Relaxed surfaces of Mn2In2O7 (Fd-3m)

Miller indices refer to the conventional cell with roughly a = 9.7 Å. A slab's termination, or an adsorbate's site, needn't be the most stable one. Unless it was free, the lattice is the bulk crystal's, which may come from another functional.

A (110) slab with H2O added as an adsorbate (H2In12Mn12O43, net moment 36 μB), relaxed in r2SCAN with the first 16 atoms held:
69
Lattice="6.8723 0 0 0 9.7189 0 0 0 24.6484" pbc="T T F"
In 5.149 1.938 6.102
O 3.763 8.537 6.113
O 6.536 8.541 6.111
O 0.195 1.361 6.207
O 3.232 1.359 6.207
Mn 5.151 7.681 6.334
Mn 0.052 0.106 7.533
Mn 3.375 0.105 7.533
O 5.149 3.656 7.492
O 5.153 6.38 7.51
O 1.716 6.067 7.572
O 1.714 9.124 7.586
O 1.714 3.342 7.676
O 5.15 0.678 7.835
In 0.098 4.777 7.912
In 3.33 4.776 7.913
O 3.086 1.229 8.989
O 0.332 1.251 8.956
O 3.706 8.463 8.989
O 6.609 8.467 9.073
In 1.714 7.379 9.217
Mn 1.698 2.432 9.281
In 5.196 2.412 9.346
Mn 5.145 7.286 9.412
O 3.213 3.543 9.711
O 0.234 3.558 9.73
O 3.787 6.041 9.653
O 6.482 6.03 9.691
In 3.367 0.048 10.885
O 1.711 5.514 10.897
O 5.173 1.126 11.013
O 1.665 1.581 11.038
O 5.154 4.058 11.147
Mn 0.005 4.826 11.115
Mn 3.416 4.831 11.051
O 5.051 8.055 11.136
O 1.796 8.406 11.176
In 0.011 9.595 11.159
O 3.072 3.581 12.377
O 3.704 6.101 12.425
O 0.344 3.621 12.508
O 6.573 6.031 12.476
In 5.159 2.339 12.735
Mn 1.7 2.351 12.735
Mn 5.198 7.187 12.808
O 3.126 1.133 13.034
O 0.296 1.198 13.104
O 6.603 8.427 13.126
In 1.766 7.493 13.157
O 3.891 8.233 13.739
In 3.374 4.805 14.161
O 5.151 0.728 14.391
O 5.057 3.592 14.384
O 1.768 3.219 14.547
In 0.003 4.777 14.502
Mn 0.024 0.053 14.638
O 1.723 5.97 14.571
O 5.181 6.252 14.606
O 1.734 9.181 14.561
Mn 3.382 0.246 14.715
H 2.09 2.58 15.246
Mn 4.892 7.874 15.482
O 6.472 8.333 15.812
O 3.312 1.644 15.888
O 0.224 1.216 15.963
In 5.312 2.224 16.055
O 3.743 8.829 16.218
O 6.33 4.074 16.56
H 0.175 3.959 17.191

A (110) slab with H2O added as an adsorbate (H2In12Mn12O43, net moment 36 μB), relaxed in r2SCAN with the first 16 atoms held:
69
Lattice="6.8723 0 0 0 9.7189 0 0 0 24.6484" pbc="T T F"
In 5.149 1.938 6.102
O 3.763 8.537 6.113
O 6.536 8.541 6.111
O 0.195 1.361 6.207
O 3.232 1.359 6.207
Mn 5.151 7.681 6.334
Mn 0.052 0.106 7.533
Mn 3.375 0.105 7.533
O 5.149 3.656 7.492
O 5.153 6.38 7.51
O 1.716 6.067 7.572
O 1.714 9.124 7.586
O 1.714 3.342 7.676
O 5.15 0.678 7.835
In 0.098 4.777 7.912
In 3.33 4.776 7.913
O 3.099 1.253 8.939
O 0.328 1.236 8.979
O 6.588 8.464 8.999
O 3.71 8.482 9.104
In 1.719 7.422 9.172
Mn 1.729 2.418 9.284
In 5.114 2.403 9.355
Mn 5.167 7.28 9.451
O 0.24 3.548 9.72
O 3.188 3.557 9.702
O 3.777 6.049 9.696
O 6.541 6.038 9.682
In 0.072 0.061 10.89
O 5.121 1.124 11.032
O 1.77 1.549 11.014
O 5.146 4.08 11.067
Mn 3.424 4.788 11.075
Mn 6.867 4.798 11.084
O 1.711 5.452 11.055
O 5.284 8.008 11.191
O 1.618 8.366 11.156
In 3.401 9.593 11.168
O 0.211 3.46 12.406
O 3.181 3.486 12.389
O 3.723 5.968 12.488
O 6.593 6.036 12.501
Mn 1.72 2.319 12.786
In 5.106 2.307 12.794
Mn 5.092 7.11 12.878
O 0.378 0.994 12.998
O 3.077 1.117 13.129
In 1.669 7.364 13.068
O 3.662 8.366 13.087
O 6.354 8.112 13.938
O 5.159 0.661 14.229
In 0.028 4.598 14.26
In 3.372 4.683 14.288
O 1.75 3.275 14.408
O 1.678 5.947 14.611
O 5.115 6.09 14.626
O 1.696 9.019 14.633
Mn 3.41 9.649 14.601
Mn 0.078 0.202 14.676
O 5.098 3.454 14.663
Mn 5.609 7.691 15.594
O 3.981 8.213 15.648
O 0.256 1.68 15.682
H 1.034 6.517 15.82
O 3.261 1.071 16.02
In 5.155 1.696 16.125
O 6.284 9.171 16.292
O 0.342 6.813 16.527
H 0.716 7.621 16.917

A (110) slab with H2O added as an adsorbate (H2In12Mn12O43, net moment 36 μB), relaxed in r2SCAN with the first 16 atoms held:
69
Lattice="6.8723 0 0 0 9.7189 0 0 0 24.6484" pbc="T T F"
In 5.149 1.938 6.102
O 3.763 8.537 6.113
O 6.536 8.541 6.111
O 0.195 1.361 6.207
O 3.232 1.359 6.207
Mn 5.151 7.681 6.334
Mn 0.052 0.106 7.533
Mn 3.375 0.105 7.533
O 5.149 3.656 7.492
O 5.153 6.38 7.51
O 1.716 6.067 7.572
O 1.714 9.124 7.586
O 1.714 3.342 7.676
O 5.15 0.678 7.835
In 0.098 4.777 7.912
In 3.33 4.776 7.913
O 3.699 8.431 8.899
O 3.108 1.235 8.986
O 0.328 1.253 8.967
O 6.59 8.473 9.033
In 1.702 7.436 9.135
Mn 1.71 2.423 9.3
In 5.191 2.424 9.366
Mn 5.12 7.293 9.396
O 0.277 3.586 9.721
O 3.171 3.562 9.746
O 3.744 6.033 9.709
O 6.54 6.067 9.753
In 3.384 0.022 10.861
O 5.19 1.144 11.034
O 1.704 1.509 11.043
O 4.951 8.126 11.04
O 5.168 4.055 11.068
Mn 0.012 4.778 11.136
Mn 3.453 4.788 11.139
O 1.813 8.345 11.105
In 0.053 9.62 11.082
O 1.724 5.476 11.241
O 0.302 3.413 12.387
O 3.238 3.43 12.452
O 3.783 5.974 12.59
O 6.518 5.858 12.652
Mn 5.212 7.202 12.732
Mn 1.764 2.249 12.827
In 5.165 2.246 12.817
In 1.652 7.195 12.968
O 6.644 8.393 12.956
O 3.1 0.936 13.078
O 0.345 1.112 13.183
O 4.05 7.945 14.057
O 5.139 0.578 14.316
In 0.191 4.51 14.277
In 3.355 4.635 14.352
O 1.787 3.126 14.484
O 1.729 8.916 14.526
O 5.251 3.494 14.586
O 1.675 5.892 14.594
Mn 0.021 9.589 14.55
Mn 3.356 0.031 14.736
O 6.289 8.007 15.595
Mn 4.715 7.515 15.659
O 4.485 5.81 15.809
O 3.262 1.381 15.883
O 0.143 0.912 16.021
In 5.237 1.879 16.099
O 3.788 8.663 16.388
H 4.856 4.567 16.879
O 5.023 3.732 17.413
H 4.346 3.706 18.098

A (110) slab with H2O added as an adsorbate (H2In12Mn12O43, net moment 36 μB), relaxed in r2SCAN with the first 16 atoms held:
69
Lattice="6.8723 0 0 0 9.7189 0 0 0 24.6484" pbc="T T F"
In 5.149 1.938 6.102
O 3.763 8.537 6.113
O 6.536 8.541 6.111
O 0.195 1.361 6.207
O 3.232 1.359 6.207
Mn 5.151 7.681 6.334
Mn 0.052 0.106 7.533
Mn 3.375 0.105 7.533
O 5.149 3.656 7.492
O 5.153 6.38 7.51
O 1.716 6.067 7.572
O 1.714 9.124 7.586
O 1.714 3.342 7.676
O 5.15 0.678 7.835
In 0.098 4.777 7.912
In 3.33 4.776 7.913
O 0.332 1.225 8.996
O 3.093 1.225 9.001
O 6.599 8.448 8.985
O 3.72 8.465 8.983
In 1.727 7.428 9.155
Mn 1.71 2.426 9.295
In 5.158 2.404 9.344
Mn 5.155 7.281 9.37
O 3.775 6.056 9.649
O 0.235 3.559 9.745
O 3.193 3.563 9.717
O 6.484 6.023 9.68
O 5.162 1.14 11.029
Mn 3.402 4.862 11.05
O 1.694 5.551 10.963
O 1.705 1.595 11.053
O 5.138 4.069 11.133
Mn 6.859 4.846 11.117
O 5.158 8.059 11.07
O 1.73 8.42 11.092
In 0.031 9.666 11.063
In 3.415 9.679 11.057
O 3.051 3.628 12.375
O 3.718 6.114 12.434
O 0.317 3.625 12.512
O 6.511 6.032 12.517
Mn 1.707 2.385 12.738
In 5.153 2.392 12.719
Mn 5.158 7.292 12.781
O 0.332 1.201 13.078
O 3.143 1.243 13.072
In 1.731 7.495 13.069
O 6.591 8.446 13.167
O 3.763 8.496 13.192
In 3.327 4.841 14.152
O 5.192 0.746 14.334
O 5.026 3.669 14.372
In 6.867 4.794 14.44
O 1.763 9.175 14.54
Mn 0.073 0.109 14.602
Mn 3.445 0.185 14.612
O 1.786 3.244 14.557
O 1.687 6.016 14.551
O 5.097 6.426 14.632
H 2.059 2.57 15.238
Mn 5.149 7.725 15.826
O 0.261 1.338 15.877
O 3.341 1.54 15.872
In 5.292 2.242 16.004
O 6.574 8.524 16.004
O 3.808 8.663 16.051
O 6.321 4.134 16.513
H 0.21 3.965 17.079

A (110) slab with NH3 added as an adsorbate (H3In12Mn12NO42, net moment 36 μB), relaxed in r2SCAN with the first 16 atoms held:
70
Lattice="6.8723 0 0 0 9.7189 0 0 0 24.6484" pbc="T T F"
In 5.149 1.938 6.102
O 3.763 8.537 6.113
O 6.536 8.541 6.111
O 0.195 1.361 6.207
O 3.232 1.359 6.207
Mn 5.151 7.681 6.334
Mn 0.052 0.106 7.533
Mn 3.375 0.105 7.533
O 5.149 3.656 7.492
O 5.153 6.38 7.51
O 1.716 6.067 7.572
O 1.714 9.124 7.586
O 1.714 3.342 7.676
O 5.15 0.678 7.835
In 0.098 4.777 7.912
In 3.33 4.776 7.913
O 3.099 1.254 8.94
O 0.328 1.236 8.98
O 6.591 8.465 9.003
O 3.706 8.484 9.107
In 1.719 7.411 9.187
Mn 1.729 2.418 9.284
In 5.114 2.403 9.354
Mn 5.166 7.287 9.452
O 0.233 3.547 9.718
O 3.192 3.555 9.702
O 6.534 6.039 9.679
O 3.78 6.051 9.69
In 0.073 0.062 10.894
O 5.123 1.128 11.034
O 1.769 1.548 11.017
O 1.709 5.456 11.02
O 5.145 4.085 11.075
Mn 3.423 4.797 11.068
Mn 6.865 4.804 11.076
O 5.281 8.019 11.191
O 1.618 8.367 11.173
In 3.4 9.597 11.17
O 0.218 3.47 12.4
O 3.174 3.501 12.387
O 3.716 5.99 12.471
O 6.591 6.046 12.493
Mn 1.719 2.325 12.79
In 5.11 2.318 12.79
Mn 5.091 7.121 12.88
O 0.375 1.008 13.012
O 3.086 1.133 13.133
In 1.666 7.388 13.103
O 3.667 8.382 13.099
O 6.359 8.115 13.947
O 5.163 0.672 14.244
In 0.039 4.629 14.235
In 3.36 4.7 14.265
O 1.746 3.271 14.411
O 1.68 5.951 14.615
O 5.096 6.105 14.617
O 1.702 9.042 14.639
Mn 3.413 9.666 14.607
Mn 0.078 0.207 14.695
O 5.103 3.48 14.652
Mn 5.604 7.688 15.613
O 0.246 1.684 15.721
O 3.985 8.238 15.661
O 3.257 1.093 16.032
In 5.137 1.752 16.102
H 0.994 6.54 16.164
O 6.331 9.137 16.294
N 0.207 6.704 16.819
H 0.04 5.853 17.344
H 0.482 7.444 17.456

A (110) slab with NH3 added as an adsorbate (H3In12Mn12NO42, net moment 38 μB), relaxed in r2SCAN with the first 16 atoms held:
70
Lattice="6.8723 0 0 0 9.7189 0 0 0 24.6484" pbc="T T F"
In 5.149 1.938 6.102
O 3.763 8.537 6.113
O 6.536 8.541 6.111
O 0.195 1.361 6.207
O 3.232 1.359 6.207
Mn 5.151 7.681 6.334
Mn 0.052 0.106 7.533
Mn 3.375 0.105 7.533
O 5.149 3.656 7.492
O 5.153 6.38 7.51
O 1.716 6.067 7.572
O 1.714 9.124 7.586
O 1.714 3.342 7.676
O 5.15 0.678 7.835
In 0.098 4.777 7.912
In 3.33 4.776 7.913
O 0.317 1.275 8.927
O 3.084 1.216 8.988
O 3.701 8.443 9.002
O 6.585 8.489 9.081
In 1.687 7.415 9.182
Mn 1.699 2.425 9.285
In 5.205 2.399 9.349
Mn 5.144 7.28 9.446
O 3.228 3.527 9.719
O 0.259 3.582 9.722
O 3.813 6.007 9.687
O 6.549 6.064 9.707
In 3.349 0.034 10.868
O 5.168 1.136 11.035
O 1.604 1.587 10.997
O 1.765 5.471 11.021
O 5.205 4.066 11.125
Mn 0.055 4.834 11.101
Mn 3.476 4.777 11.085
O 5.041 8.013 11.17
O 1.756 8.37 11.169
In 0.002 9.606 11.169
O 3.224 3.459 12.413
O 0.333 3.58 12.478
O 3.788 5.943 12.515
O 6.647 6.032 12.512
Mn 1.727 2.329 12.767
In 5.245 2.402 12.756
O 3.005 0.975 12.855
Mn 5.174 7.127 12.881
O 0.311 1.167 13.107
In 1.708 7.38 13.116
O 6.545 8.432 13.179
O 3.8 8.11 13.697
O 5.044 0.824 14.263
In 0.103 4.717 14.337
In 3.404 4.659 14.282
Mn 3.275 0.161 14.461
O 1.847 3.12 14.499
Mn 6.84 0.012 14.603
O 1.771 5.927 14.636
O 1.643 9.067 14.636
O 5.199 3.534 14.702
O 5.234 6.269 14.689
Mn 4.754 7.891 15.568
O 6.346 8.499 15.923
O 0.176 1.301 15.972
In 5.103 1.752 16.156
O 3.864 9.441 16.237
H 1.653 1.876 16.531
H 2.735 0.687 17.052
O 3.51 2.546 17.23
N 2.407 1.668 17.25
H 1.987 1.714 18.176

A (110) slab with NH3 added as an adsorbate (H3In12Mn12NO42, net moment 36 μB), relaxed in r2SCAN with the first 16 atoms held:
70
Lattice="6.8723 0 0 0 9.7189 0 0 0 24.6484" pbc="T T F"
In 5.149 1.938 6.102
O 3.763 8.537 6.113
O 6.536 8.541 6.111
O 0.195 1.361 6.207
O 3.232 1.359 6.207
Mn 5.151 7.681 6.334
Mn 0.052 0.106 7.533
Mn 3.375 0.105 7.533
O 5.149 3.656 7.492
O 5.153 6.38 7.51
O 1.716 6.067 7.572
O 1.714 9.124 7.586
O 1.714 3.342 7.676
O 5.15 0.678 7.835
In 0.098 4.777 7.912
In 3.33 4.776 7.913
O 0.331 1.23 8.989
O 3.099 1.242 8.966
O 6.595 8.462 8.988
O 3.707 8.479 9.068
In 1.722 7.408 9.188
Mn 1.727 2.422 9.292
In 5.115 2.409 9.36
Mn 5.16 7.29 9.413
O 0.229 3.544 9.716
O 3.19 3.557 9.709
O 6.521 6.041 9.668
O 3.781 6.055 9.677
In 0.071 0.067 10.903
O 1.754 1.572 11.046
O 1.706 5.476 10.984
O 5.134 1.147 11.059
O 5.142 4.082 11.076
Mn 3.422 4.82 11.067
Mn 6.86 4.815 11.066
O 5.255 8.056 11.136
O 1.64 8.4 11.161
In 3.398 9.641 11.157
O 0.23 3.519 12.415
O 3.172 3.547 12.409
O 3.725 6.027 12.452
O 6.556 6.038 12.465
In 5.142 2.346 12.814
Mn 1.717 2.385 12.818
Mn 5.114 7.191 12.797
O 0.341 1.106 13.065
O 3.119 1.203 13.147
In 1.653 7.473 13.12
O 3.705 8.426 13.142
O 6.434 8.209 13.686
In 0.071 4.738 14.235
In 3.335 4.776 14.25
O 5.171 0.683 14.371
O 1.725 3.323 14.44
Mn 3.392 0.074 14.638
O 1.683 6.029 14.604
O 5.081 6.248 14.627
O 1.723 9.123 14.593
Mn 0.103 0.19 14.682
O 5.132 3.593 14.663
Mn 5.354 7.864 15.455
O 0.252 1.522 15.834
O 3.829 8.378 15.897
O 3.23 1.252 15.977
In 5.131 1.962 16.114
O 6.548 8.743 16.234
H 5.927 0.221 17.837
N 5.548 1.097 18.215
H 6.294 1.54 18.737
H 4.764 0.894 18.821
